Relaxed structures from a DFT study of Cl on S's site in free-standing monolayer GaS

They can include metastable forms and reference structures, such as a clean host or a free molecule. Learned potentials proposed many of the starting structures, and made any amorphous part.

A slab (ClGa72S71, charge +1), relaxed in HSE06:
144
Lattice="21.5908 0 0 -10.7954 18.6982 0 0 0 21" pbc="T T F"
S -0.002 2.079 8.211
S 3.614 2.075 8.188
S 7.2 2.08 8.211
S 10.794 2.079 8.213
S 14.387 2.08 8.212
S 17.972 2.075 8.19
S -1.807 5.213 8.19
S 1.803 5.213 8.189
S 5.401 5.199 8.212
S 8.997 5.196 8.212
S 12.591 5.196 8.213
S 16.186 5.198 8.213
S -3.604 8.316 8.212
S -0.002 8.316 8.211
S 3.599 8.316 8.211
S 7.197 8.313 8.212
S 10.793 8.312 8.213
S 14.39 8.313 8.213
S -5.4 11.428 8.213
S -1.802 11.429 8.213
S 1.797 11.429 8.212
S 5.396 11.428 8.213
S 8.994 11.426 8.212
S 12.593 11.425 8.212
S -7.197 14.539 8.211
S -3.6 14.543 8.212
S -0.002 14.544 8.213
S 3.596 14.544 8.212
S 7.193 14.54 8.211
S 10.793 14.538 8.212
S -8.986 17.647 8.188
S 8.981 17.647 8.189
S -5.395 17.658 8.209
S -1.8 17.661 8.212
S 1.796 17.661 8.213
S 5.391 17.659 8.211
Ga 1.821 3.131 9.192
Ga 19.766 3.131 9.194
Ga 10.793 18.672 9.192
Ga 7.203 0.001 9.276
Ga 10.794 0.002 9.28
Ga 14.384 0.001 9.278
Ga 5.413 3.124 9.27
Ga 9 3.122 9.279
Ga 12.587 3.122 9.28
Ga 16.173 3.124 9.272
Ga -0.002 6.244 9.258
Ga 3.611 6.246 9.27
Ga 7.206 6.24 9.278
Ga 10.794 6.237 9.28
Ga 14.382 6.24 9.28
Ga 17.976 6.246 9.272
Ga 8.996 9.349 9.28
Ga 12.59 9.349 9.28
Ga -1.805 9.357 9.278
Ga 1.801 9.357 9.277
Ga 5.402 9.354 9.279
Ga 16.184 9.354 9.28
Ga -3.601 12.466 9.28
Ga -0.002 12.469 9.279
Ga 3.597 12.467 9.279
Ga 7.195 12.459 9.279
Ga 10.793 12.454 9.279
Ga 14.391 12.459 9.279
Ga -5.396 15.577 9.276
Ga -1.8 15.582 9.279
Ga 1.796 15.582 9.279
Ga 5.392 15.577 9.277
Ga 8.991 15.564 9.271
Ga 12.596 15.565 9.27
Ga -7.19 18.694 9.257
Ga 7.186 18.694 9.258
Ga 1.982 3.224 11.642
Ga 19.605 3.224 11.643
Ga 10.793 18.486 11.642
Ga 7.201 0.001 11.737
Ga 10.793 0.002 11.742
Ga 14.386 0.001 11.739
Ga 5.429 3.127 11.737
Ga 9.002 3.123 11.741
Ga 12.585 3.122 11.743
Ga 16.158 3.127 11.739
Ga -0.002 6.243 11.719
Ga 7.208 6.242 11.741
Ga 10.794 6.237 11.743
Ga 14.379 6.241 11.743
Ga 3.621 6.258 11.737
Ga 17.966 6.258 11.738
Ga 8.997 9.349 11.743
Ga 12.59 9.349 11.743
Ga -1.804 9.356 11.739
Ga 1.799 9.356 11.738
Ga 5.404 9.355 11.741
Ga 16.183 9.355 11.743
Ga -3.601 12.467 11.742
Ga -0.002 12.468 11.741
Ga 3.597 12.467 11.742
Ga 7.195 12.458 11.741
Ga 10.793 12.452 11.741
Ga 14.392 12.458 11.742
Ga 8.986 15.55 11.737
Ga 12.601 15.55 11.737
Ga -5.396 15.579 11.737
Ga -1.8 15.583 11.741
Ga 1.796 15.583 11.741
Ga 5.392 15.579 11.738
Ga -7.191 18.695 11.718
Ga 7.187 18.695 11.719
Cl -0.002 2.079 12.66
S 3.597 2.08 12.804
S 7.198 2.078 12.809
S 10.793 2.079 12.81
S 14.389 2.078 12.811
S 17.991 2.08 12.806
S -1.802 5.195 12.805
S 1.798 5.194 12.805
S 5.4 5.198 12.806
S 8.996 5.196 12.811
S 12.591 5.196 12.812
S 16.187 5.198 12.808
S -3.602 8.315 12.811
S -0.002 8.301 12.799
S 3.598 8.315 12.809
S 7.196 8.313 12.811
S 10.793 8.312 12.811
S 14.39 8.313 12.812
S -5.4 11.428 12.811
S -1.801 11.426 12.808
S 1.797 11.426 12.808
S 5.395 11.428 12.81
S 8.994 11.426 12.811
S 12.593 11.426 12.811
S -7.197 14.542 12.809
S -3.602 14.546 12.808
S -0.002 14.544 12.808
S 3.598 14.546 12.808
S 7.193 14.542 12.81
S 10.794 14.539 12.806
S -8.999 17.66 12.804
S -5.409 17.666 12.798
S -1.803 17.661 12.808
S 1.799 17.661 12.808
S 5.405 17.666 12.799
S 8.995 17.66 12.805

A slab (ClGa72S71, net moment 1 μB), relaxed in HSE06:
144
Lattice="21.5908 0 0 -10.7954 18.6982 0 0 0 21" pbc="T T F"
S 17.928 2.032 7.951
S -1.789 5.277 7.952
S -0.052 2.111 8.106
S 7.182 2.078 8.096
S 10.781 2.077 8.077
S 14.37 2.075 8.058
S 5.39 5.197 8.107
S 8.987 5.197 8.09
S 12.585 5.198 8.066
S 16.19 5.2 8.051
S -3.605 8.337 8.062
S 0.009 8.322 8.093
S 3.597 8.302 8.113
S 7.192 8.313 8.101
S 10.788 8.317 8.083
S 14.388 8.322 8.066
S -5.402 11.443 8.078
S -1.797 11.437 8.084
S 1.804 11.428 8.098
S 5.399 11.427 8.106
S 8.994 11.433 8.098
S 12.59 11.437 8.087
S 0.001 14.544 8.091
S 3.601 14.54 8.095
S -7.202 14.56 8.094
S -3.602 14.551 8.093
S 7.206 14.552 8.107
S 10.793 14.552 8.102
S 5.393 17.649 8.086
S -5.407 17.667 8.107
S -1.806 17.662 8.093
S 1.793 17.656 8.081
S 9.018 17.675 8.146
S 3.568 2.084 8.161
S 1.799 5.172 8.153
S -9.014 17.688 8.157
Ga 19.634 3.21 9.024
Ga 10.794 0.003 9.149
Ga 14.387 0.007 9.139
Ga 17.976 0.024 9.136
Ga 12.586 3.119 9.133
Ga 16.199 3.109 9.101
Ga -3.586 6.236 9.103
Ga -0.027 6.238 9.143
Ga 10.795 6.236 9.144
Ga 14.392 6.237 9.122
Ga -5.402 9.359 9.135
Ga -1.806 9.355 9.144
Ga 12.594 9.352 9.143
Ga -7.198 12.473 9.15
Ga 3.604 0 9.199
Ga 7.196 0.003 9.165
Ga -0.014 0.073 9.197
Ga 1.731 3.096 9.203
Ga 5.399 3.126 9.177
Ga 8.991 3.117 9.151
Ga 3.602 6.231 9.19
Ga 7.196 6.235 9.166
Ga 5.396 9.349 9.172
Ga 1.799 9.354 9.169
Ga 8.995 9.352 9.159
Ga -3.599 12.469 9.15
Ga 0.001 12.467 9.158
Ga 3.598 12.468 9.167
Ga 7.198 12.47 9.168
Ga 10.795 12.469 9.162
Ga -5.398 15.586 9.164
Ga -1.798 15.583 9.157
Ga 1.8 15.584 9.155
Ga 5.396 15.583 9.163
Ga 9.001 15.583 9.184
Ga 12.589 15.581 9.173
Ga 19.687 3.176 11.451
Ga 10.806 0.003 11.611
Ga 14.395 0.013 11.601
Ga 17.994 0.041 11.6
Ga 5.447 3.124 11.634
Ga 9.013 3.117 11.613
Ga 12.598 3.119 11.595
Ga 16.206 3.115 11.563
Ga -3.586 6.222 11.565
Ga -0.033 6.213 11.606
Ga 7.204 6.237 11.628
Ga 10.801 6.236 11.605
Ga 14.395 6.235 11.582
Ga -5.396 9.348 11.597
Ga -1.808 9.344 11.606
Ga 1.795 9.345 11.629
Ga 5.397 9.349 11.634
Ga 12.597 9.347 11.604
Ga 8.998 9.351 11.62
Ga -7.187 12.454 11.611
Ga -3.594 12.459 11.612
Ga 0.002 12.463 11.619
Ga 3.598 12.468 11.628
Ga 7.199 12.47 11.63
Ga 10.797 12.462 11.624
Ga 12.615 15.54 11.63
Ga -5.384 15.572 11.627
Ga -1.79 15.579 11.618
Ga 1.805 15.585 11.616
Ga 5.401 15.591 11.623
Ga 9.004 15.58 11.644
Ga -3.581 18.695 11.628
Ga 1.874 3.116 11.674
Ga 3.608 6.23 11.65
Ga -10.757 18.635 11.667
Ga -7.162 18.681 11.656
S 16.198 5.194 12.624
S 3.673 2.072 12.714
S 7.23 2.075 12.697
S 10.807 2.081 12.675
S 14.391 2.088 12.655
S 17.989 2.106 12.656
S -1.823 5.179 12.659
S 1.78 5.187 12.703
S 5.412 5.196 12.71
S 9.007 5.195 12.679
S 12.602 5.197 12.66
S -3.607 8.308 12.658
S -0.01 8.296 12.672
S 3.595 8.31 12.705
S 7.202 8.314 12.694
S 10.8 8.311 12.676
S 14.396 8.306 12.66
S -5.393 11.419 12.675
S -1.797 11.421 12.678
S 1.798 11.425 12.692
S 5.399 11.43 12.694
S 8.998 11.426 12.691
S 12.6 11.421 12.677
S -7.177 14.52 12.694
S -3.586 14.534 12.684
S 0.008 14.542 12.683
S 3.603 14.549 12.689
S 10.802 14.535 12.704
S 7.198 14.551 12.699
S -8.956 17.603 12.71
S -5.367 17.644 12.709
S -1.782 17.656 12.684
S 1.809 17.664 12.675
S 5.407 17.677 12.665
S 8.994 17.683 12.696
Cl 0.363 1.867 13.049

A slab (ClGa72S71, net moment 1 μB), relaxed in HSE06:
144
Lattice="21.5908 0 0 -10.7954 18.6982 0 0 0 21" pbc="T T F"
S 0.038 2.056 8.15
S 3.621 2.07 8.209
S 7.208 2.074 8.218
S 10.801 2.076 8.227
S 14.393 2.08 8.221
S 17.963 2.061 8.153
S -1.799 5.227 8.153
S 1.805 5.194 8.218
S 5.404 5.194 8.221
S 9 5.193 8.224
S 12.597 5.193 8.232
S -3.6 8.31 8.221
S 0.001 8.315 8.23
S 3.601 8.308 8.225
S 7.199 8.31 8.226
S 10.797 8.309 8.227
S 14.396 8.31 8.232
S -5.393 11.423 8.227
S -1.795 11.423 8.229
S 1.804 11.425 8.225
S 5.401 11.425 8.229
S 8.998 11.425 8.226
S 12.597 11.424 8.224
S -7.188 14.535 8.218
S -3.59 14.538 8.223
S 0.006 14.54 8.226
S 3.602 14.54 8.225
S 7.201 14.542 8.225
S 10.799 14.538 8.221
S -8.978 17.644 8.209
S -5.384 17.652 8.218
S -1.791 17.655 8.223
S 1.805 17.658 8.229
S 5.395 17.656 8.23
S 8.999 17.654 8.218
S 16.193 5.194 8.25
Ga 0.014 0.002 9.228
Ga 1.804 3.103 9.228
Ga 19.788 3.119 9.156
Ga 10.803 -0.001 9.292
Ga 14.393 0.016 9.294
Ga 17.991 0.018 9.269
Ga 5.417 3.117 9.281
Ga 9.007 3.115 9.288
Ga 12.607 3.112 9.296
Ga 16.219 3.119 9.314
Ga -0.016 6.225 9.269
Ga 3.606 6.232 9.287
Ga 7.205 6.233 9.289
Ga 10.8 6.231 9.293
Ga 14.392 6.234 9.305
Ga 18.003 6.209 9.313
Ga -5.388 9.341 9.296
Ga -1.813 9.342 9.294
Ga 1.8 9.349 9.292
Ga 5.4 9.347 9.292
Ga 9 9.347 9.292
Ga 12.599 9.346 9.293
Ga -7.191 12.457 9.288
Ga -3.594 12.459 9.292
Ga 0.003 12.462 9.292
Ga 3.599 12.465 9.293
Ga 7.2 12.464 9.292
Ga 10.799 12.459 9.289
Ga -8.987 15.565 9.281
Ga -5.388 15.573 9.285
Ga -1.792 15.578 9.29
Ga 1.804 15.581 9.292
Ga 5.398 15.581 9.292
Ga 9 15.576 9.287
Ga -7.181 18.689 9.273
Ga -3.586 18.695 9.285
Ga 19.135 3.496 11.433
Ga 17.994 0.033 11.732
Ga 5.428 3.118 11.742
Ga 9.003 3.116 11.749
Ga 1.907 3.15 11.687
Ga -0.028 6.215 11.732
Ga 3.606 6.233 11.75
Ga -7.193 12.46 11.749
Ga -8.982 15.555 11.742
Ga -5.388 15.574 11.746
Ga 9 15.576 11.75
Ga 10.82 18.588 11.687
Ga -7.179 18.688 11.734
Ga -3.587 18.694 11.746
Ga 10.801 -0.001 11.754
Ga 14.392 0.016 11.758
Ga 12.593 3.112 11.759
Ga 16.177 3.125 11.77
Ga 7.203 6.234 11.751
Ga 10.794 6.232 11.754
Ga 14.38 6.241 11.765
Ga 17.977 6.243 11.77
Ga -1.814 9.343 11.758
Ga 1.796 9.347 11.751
Ga 5.399 9.346 11.754
Ga 8.998 9.348 11.753
Ga -5.395 9.353 11.759
Ga 12.595 9.35 11.754
Ga -3.594 12.461 11.754
Ga 0.003 12.462 11.753
Ga 3.599 12.465 11.754
Ga 7.2 12.466 11.754
Ga 10.798 12.46 11.751
Ga -1.792 15.578 11.751
Ga 1.803 15.581 11.753
Ga 5.399 15.586 11.751
Cl 0.121 2.008 12.761
S 3.622 2.071 12.805
S 7.205 2.073 12.816
S 10.788 2.075 12.821
S 17.978 2.067 12.848
S -1.797 5.212 12.848
S 1.791 5.17 12.799
S 5.401 5.19 12.815
S 8.994 5.192 12.819
S 12.582 5.193 12.825
S 16.169 5.208 12.834
S 0.001 8.296 12.802
S 3.597 8.302 12.818
S 7.198 8.309 12.819
S 10.794 8.312 12.82
S 14.388 8.322 12.825
S -5.399 11.435 12.821
S -1.794 11.427 12.819
S 1.802 11.422 12.82
S 5.4 11.425 12.818
S 8.998 11.427 12.819
S 12.595 11.43 12.819
S -7.189 14.539 12.816
S -3.593 14.542 12.817
S 0.005 14.54 12.818
S 3.604 14.543 12.82
S 7.203 14.549 12.818
S 10.801 14.543 12.815
S -8.979 17.643 12.805
S -5.391 17.656 12.81
S -1.796 17.655 12.817
S 1.802 17.655 12.819
S 5.411 17.666 12.802
S 9.013 17.679 12.799
S 14.361 2.071 12.85
S -3.609 8.342 12.85

A slab (ClGa72S71, charge -1), relaxed in HSE06:
144
Lattice="21.5908 0 0 -10.7954 18.6982 0 0 0 21" pbc="T T F"
S 0.124 2.006 8.032
S 3.651 2.065 8.229
S 17.983 2.071 8.232
S -1.798 5.206 8.232
S -8.959 17.62 8.229
S -5.369 17.643 8.245
S 7.223 2.073 8.255
S 10.811 2.08 8.287
S 14.401 2.083 8.272
S 1.8 5.195 8.259
S 5.408 5.196 8.253
S 9.006 5.194 8.273
S 12.605 5.19 8.305
S -3.6 8.302 8.272
S -0.006 8.318 8.286
S 3.596 8.309 8.266
S 7.2 8.312 8.27
S 10.802 8.307 8.282
S 14.403 8.304 8.305
S -5.392 11.412 8.287
S -1.796 11.419 8.288
S 1.8 11.427 8.269
S 5.398 11.427 8.272
S 8.997 11.424 8.269
S 12.599 11.419 8.273
S -7.18 14.523 8.255
S -3.586 14.533 8.268
S 0.006 14.54 8.273
S 3.599 14.542 8.269
S 7.197 14.546 8.266
S 10.799 14.533 8.253
S -1.784 17.654 8.268
S 1.808 17.661 8.288
S 5.388 17.661 8.286
S 8.995 17.659 8.259
S 16.2 5.19 8.354
Ga 0.033 0.03 9.216
Ga 1.79 3.073 9.216
Ga 10.807 0.002 9.344
Ga 17.988 0.041 9.327
Ga -1.663 3.038 9.282
Ga 5.426 3.116 9.311
Ga 9.014 3.114 9.337
Ga -0.038 6.216 9.327
Ga 3.598 6.225 9.32
Ga 7.203 6.231 9.33
Ga 1.789 9.347 9.337
Ga 5.394 9.346 9.332
Ga 9.001 9.346 9.338
Ga -7.186 12.452 9.337
Ga -3.594 12.455 9.344
Ga 0 12.46 9.341
Ga 3.594 12.468 9.335
Ga 7.198 12.471 9.332
Ga 10.8 12.461 9.33
Ga -8.982 15.557 9.311
Ga -5.386 15.569 9.322
Ga -1.791 15.577 9.335
Ga 1.804 15.585 9.341
Ga 5.394 15.592 9.337
Ga 9.003 15.586 9.32
Ga -7.173 18.685 9.289
Ga -3.582 18.694 9.322
Ga 14.398 0.041 9.354
Ga 12.635 3.1 9.361
Ga 16.276 3.123 9.434
Ga 10.807 6.226 9.351
Ga 14.403 6.227 9.389
Ga 18.028 6.158 9.434
Ga -5.363 9.322 9.361
Ga -1.832 9.325 9.354
Ga 12.606 9.343 9.351
Ga 18.856 3.657 11.357
Ga 1.859 3.136 11.684
Ga 10.808 18.637 11.684
Ga -7.185 18.691 11.749
Ga 10.795 0 11.805
Ga 14.387 0.03 11.825
Ga 17.978 0.068 11.789
Ga 5.418 3.119 11.77
Ga 8.994 3.115 11.796
Ga 12.597 3.101 11.829
Ga -0.066 6.211 11.789
Ga 3.591 6.225 11.78
Ga 7.194 6.232 11.791
Ga 10.791 6.23 11.81
Ga 14.379 6.242 11.846
Ga -1.829 9.34 11.825
Ga 1.784 9.349 11.794
Ga 5.389 9.345 11.793
Ga 8.995 9.35 11.798
Ga -5.383 9.355 11.829
Ga 12.596 9.354 11.81
Ga -7.197 12.469 11.796
Ga -3.598 12.466 11.805
Ga -0.001 12.466 11.801
Ga 3.592 12.469 11.796
Ga 7.196 12.475 11.793
Ga 10.795 12.469 11.791
Ga -5.393 15.579 11.784
Ga -1.797 15.581 11.797
Ga 1.799 15.583 11.801
Ga 5.391 15.596 11.794
Ga 9 15.592 11.779
Ga 12.603 15.564 11.77
Ga -3.594 18.696 11.784
Ga 16.161 3.11 11.875
Ga -3.609 6.264 11.875
Cl 0.143 1.995 12.829
S 3.607 2.075 12.806
S 1.787 5.154 12.812
S 5.393 5.188 12.849
S 10.798 14.551 12.849
S -8.99 17.654 12.806
S -5.401 17.661 12.841
S 9.025 17.69 12.812
S 17.96 2.049 12.931
S 7.19 2.073 12.855
S 10.767 2.073 12.874
S -1.79 5.236 12.931
S 8.981 5.193 12.866
S 12.565 5.191 12.891
S 16.148 5.22 12.923
S 0.004 8.311 12.855
S 3.591 8.298 12.854
S 7.191 8.31 12.859
S 10.786 8.316 12.871
S 14.382 8.338 12.891
S -1.795 11.441 12.87
S 1.802 11.427 12.865
S 5.398 11.427 12.855
S 8.994 11.432 12.859
S 12.588 11.441 12.866
S -5.408 11.453 12.874
S -0.001 14.544 12.866
S 3.599 14.541 12.865
S -7.196 14.551 12.855
S -3.6 14.552 12.862
S 7.204 14.556 12.853
S 1.789 17.649 12.87
S -1.808 17.657 12.862
S 5.399 17.656 12.855
S 14.313 2.051 12.968
S -3.616 8.394 12.968

A slab (ClGa72S71, charge +1), relaxed in rev-vdW-DF2:
144
Lattice="21.6599 0 0 -10.83 18.7581 0 0 0 21" pbc="T T F"
S 0 2.084 8.174
S 3.629 2.08 8.163
S 7.225 2.085 8.187
S 10.83 2.084 8.188
S 14.434 2.085 8.184
S 18.031 2.08 8.163
S -1.81 5.229 8.163
S 1.811 5.229 8.165
S 5.421 5.214 8.187
S 9.027 5.211 8.187
S 12.633 5.212 8.187
S 16.239 5.214 8.186
S -3.613 8.342 8.186
S 0 8.343 8.184
S 3.613 8.341 8.186
S 7.222 8.338 8.188
S 10.83 8.337 8.188
S 14.438 8.338 8.187
S -5.415 11.463 8.189
S -1.805 11.465 8.188
S 1.805 11.465 8.188
S 5.415 11.463 8.188
S 9.025 11.461 8.187
S 12.635 11.461 8.188
S -7.217 14.585 8.186
S -3.609 14.589 8.189
S 0 14.589 8.189
S 3.609 14.589 8.187
S 7.218 14.585 8.185
S 10.83 14.583 8.186
S -9.011 17.702 8.165
S -5.41 17.713 8.186
S -1.804 17.715 8.188
S 1.803 17.716 8.187
S 5.41 17.713 8.183
S 9.012 17.701 8.162
Ga 1.827 3.138 9.189
Ga 19.835 3.139 9.187
Ga 10.83 18.734 9.188
Ga 7.228 -0.001 9.279
Ga 10.83 0 9.281
Ga 14.432 0 9.277
Ga 5.433 3.133 9.273
Ga 9.031 3.131 9.281
Ga 12.629 3.13 9.28
Ga 16.226 3.133 9.271
Ga 0 6.265 9.259
Ga 3.626 6.266 9.273
Ga 7.231 6.259 9.281
Ga 10.83 6.255 9.281
Ga 14.429 6.259 9.28
Ga 18.035 6.266 9.272
Ga -1.808 9.386 9.279
Ga 1.809 9.386 9.278
Ga 5.421 9.382 9.281
Ga 9.027 9.378 9.282
Ga 12.633 9.377 9.282
Ga 16.238 9.382 9.281
Ga -3.61 12.505 9.282
Ga 0 12.507 9.282
Ga 3.61 12.505 9.281
Ga 7.22 12.498 9.28
Ga 10.83 12.493 9.28
Ga 14.44 12.498 9.281
Ga -5.411 15.625 9.279
Ga -1.804 15.631 9.282
Ga 1.803 15.631 9.281
Ga 5.411 15.625 9.277
Ga 9.022 15.612 9.271
Ga 12.639 15.612 9.273
Ga -7.21 18.753 9.26
Ga 7.21 18.752 9.257
Ga 1.985 3.229 11.64
Ga 19.675 3.231 11.638
Ga 10.83 18.55 11.638
Ga 7.226 -0.001 11.739
Ga 10.83 0 11.742
Ga 14.435 -0.001 11.737
Ga 5.446 3.136 11.738
Ga 9.032 3.131 11.742
Ga 12.627 3.131 11.741
Ga 16.212 3.136 11.735
Ga 0 6.263 11.718
Ga 3.635 6.276 11.737
Ga 7.233 6.26 11.742
Ga 10.83 6.256 11.743
Ga 14.427 6.26 11.741
Ga 18.025 6.276 11.737
Ga -1.807 9.384 11.739
Ga 1.807 9.384 11.739
Ga 5.423 9.383 11.742
Ga 9.028 9.378 11.743
Ga 12.632 9.377 11.743
Ga 16.237 9.383 11.742
Ga -3.61 12.505 11.743
Ga 0 12.507 11.742
Ga 3.61 12.505 11.742
Ga 7.22 12.497 11.741
Ga 10.83 12.49 11.741
Ga 14.44 12.496 11.742
Ga -5.412 15.627 11.74
Ga -1.804 15.631 11.743
Ga 1.804 15.631 11.741
Ga 5.411 15.628 11.737
Ga 9.018 15.599 11.736
Ga 12.643 15.598 11.737
Ga -7.211 18.755 11.719
Ga 7.212 18.752 11.716
Cl 0 2.084 12.699
S 3.609 2.085 12.83
S 7.223 2.084 12.836
S 10.83 2.084 12.836
S 14.437 2.084 12.835
S 18.051 2.084 12.825
S -1.805 5.209 12.828
S 1.805 5.209 12.827
S 5.42 5.213 12.832
S 9.027 5.211 12.838
S 12.633 5.211 12.837
S 16.24 5.213 12.831
S -3.611 8.34 12.836
S 0 8.326 12.826
S 3.611 8.34 12.836
S 7.221 8.338 12.837
S 10.83 8.337 12.837
S 14.438 8.338 12.838
S -5.415 11.463 12.837
S -1.804 11.461 12.835
S 1.805 11.461 12.835
S 5.415 11.464 12.836
S 9.025 11.462 12.837
S 12.635 11.461 12.838
S -7.218 14.587 12.837
S -3.611 14.591 12.835
S 0 14.59 12.835
S 3.612 14.591 12.834
S 7.218 14.588 12.835
S 10.83 14.584 12.832
S -9.026 17.716 12.827
S -5.424 17.721 12.826
S -1.807 17.717 12.836
S 1.807 17.717 12.834
S 5.424 17.722 12.824
S 9.026 17.717 12.827

A slab (ClGa72S71, net moment 1 μB), relaxed in rev-vdW-DF2:
144
Lattice="21.6599 0 0 -10.83 18.7581 0 0 0 21" pbc="T T F"
S 0.054 2.053 8.097
S 18.023 2.073 8.148
S -1.809 5.24 8.148
S 3.639 2.077 8.18
S 7.234 2.082 8.2
S 10.837 2.085 8.215
S 14.441 2.089 8.216
S 1.807 5.218 8.194
S 5.422 5.213 8.2
S 9.03 5.211 8.209
S 12.639 5.21 8.224
S -3.613 8.334 8.216
S -0.002 8.343 8.215
S 3.611 8.338 8.204
S 7.222 8.338 8.207
S 10.833 8.336 8.214
S 14.443 8.333 8.224
S -5.412 11.457 8.215
S -1.804 11.461 8.214
S 1.805 11.464 8.207
S 5.415 11.463 8.209
S 9.025 11.461 8.208
S 12.637 11.459 8.21
S -7.212 14.579 8.201
S -3.604 14.584 8.208
S 0.003 14.588 8.21
S 3.61 14.589 8.207
S 7.219 14.588 8.204
S 10.832 14.583 8.201
S -9.004 17.694 8.181
S -5.401 17.708 8.196
S -1.798 17.714 8.207
S 1.808 17.716 8.214
S 5.409 17.715 8.216
S 9.02 17.71 8.194
S 16.247 5.209 8.25
Ga 0.014 0.002 9.212
Ga -1.783 3.114 9.175
Ga 1.81 3.113 9.212
Ga 7.23 -0.002 9.293
Ga 10.835 0.001 9.304
Ga 14.437 0.014 9.308
Ga 18.045 0.02 9.281
Ga 5.435 3.129 9.286
Ga 9.035 3.127 9.3
Ga 12.646 3.123 9.313
Ga 16.275 3.126 9.337
Ga -3.595 6.227 9.336
Ga -0.02 6.247 9.281
Ga 3.617 6.255 9.29
Ga 7.227 6.254 9.297
Ga 10.835 6.252 9.307
Ga 14.439 6.253 9.327
Ga -5.407 9.371 9.313
Ga -1.819 9.375 9.308
Ga 1.804 9.381 9.299
Ga 5.416 9.379 9.298
Ga 9.028 9.377 9.301
Ga 12.638 9.376 9.308
Ga -7.216 12.497 9.301
Ga -3.608 12.5 9.304
Ga 0 12.504 9.302
Ga 3.608 12.507 9.3
Ga 7.221 12.505 9.299
Ga 10.832 12.498 9.298
Ga -5.408 15.624 9.293
Ga -1.801 15.629 9.3
Ga 1.807 15.633 9.302
Ga 5.412 15.631 9.3
Ga 9.027 15.625 9.291
Ga 12.643 15.613 9.286
Ga -7.206 18.75 9.273
Ga 19.181 3.516 11.456
Ga 18.045 0.033 11.743
Ga 5.436 3.13 11.746
Ga 1.907 3.171 11.668
Ga -0.031 6.24 11.743
Ga 12.642 15.612 11.747
Ga 10.842 18.647 11.669
Ga -7.209 18.752 11.732
Ga 7.225 -0.002 11.753
Ga 10.831 0 11.764
Ga 14.433 0.011 11.77
Ga 9.026 3.127 11.759
Ga 12.627 3.124 11.774
Ga 16.224 3.126 11.798
Ga -3.62 6.27 11.797
Ga 3.616 6.256 11.751
Ga 7.223 6.255 11.757
Ga 10.827 6.253 11.767
Ga 14.427 6.26 11.785
Ga -5.416 9.387 11.774
Ga -1.818 9.379 11.77
Ga 1.8 9.381 11.757
Ga 5.414 9.378 11.759
Ga 9.024 9.379 11.761
Ga 12.633 9.381 11.767
Ga -7.22 12.504 11.76
Ga -3.61 12.505 11.765
Ga 0 12.505 11.762
Ga 3.607 12.507 11.76
Ga 7.22 12.507 11.759
Ga 10.83 12.502 11.758
Ga -5.411 15.628 11.753
Ga -1.803 15.63 11.76
Ga 1.805 15.632 11.762
Ga 5.411 15.635 11.757
Ga 9.024 15.625 11.752
Cl 0.072 2.043 12.742
S 3.616 2.082 12.826
S 7.218 2.081 12.849
S 1.796 5.188 12.824
S 5.414 5.208 12.845
S 0.002 8.329 12.839
S 3.606 8.331 12.849
S 5.415 11.463 12.849
S -7.218 14.593 12.849
S 7.223 14.596 12.85
S 10.831 14.592 12.846
S -9.02 17.712 12.827
S -5.418 17.718 12.84
S 5.423 17.718 12.839
S 9.04 17.735 12.825
S 10.816 2.082 12.859
S 14.399 2.074 12.892
S 18.031 2.061 12.903
S -1.795 5.239 12.903
S 9.018 5.21 12.854
S 12.62 5.211 12.867
S 16.224 5.223 12.879
S 7.217 8.337 12.851
S 10.825 8.34 12.857
S 14.433 8.35 12.867
S -3.622 8.377 12.891
S -5.42 11.477 12.859
S -1.802 11.468 12.857
S 1.806 11.462 12.853
S 9.024 11.465 12.852
S 12.632 11.469 12.855
S -3.61 14.593 12.852
S 0 14.589 12.853
S 3.612 14.589 12.853
S -1.808 17.715 12.852
S 1.802 17.711 12.857
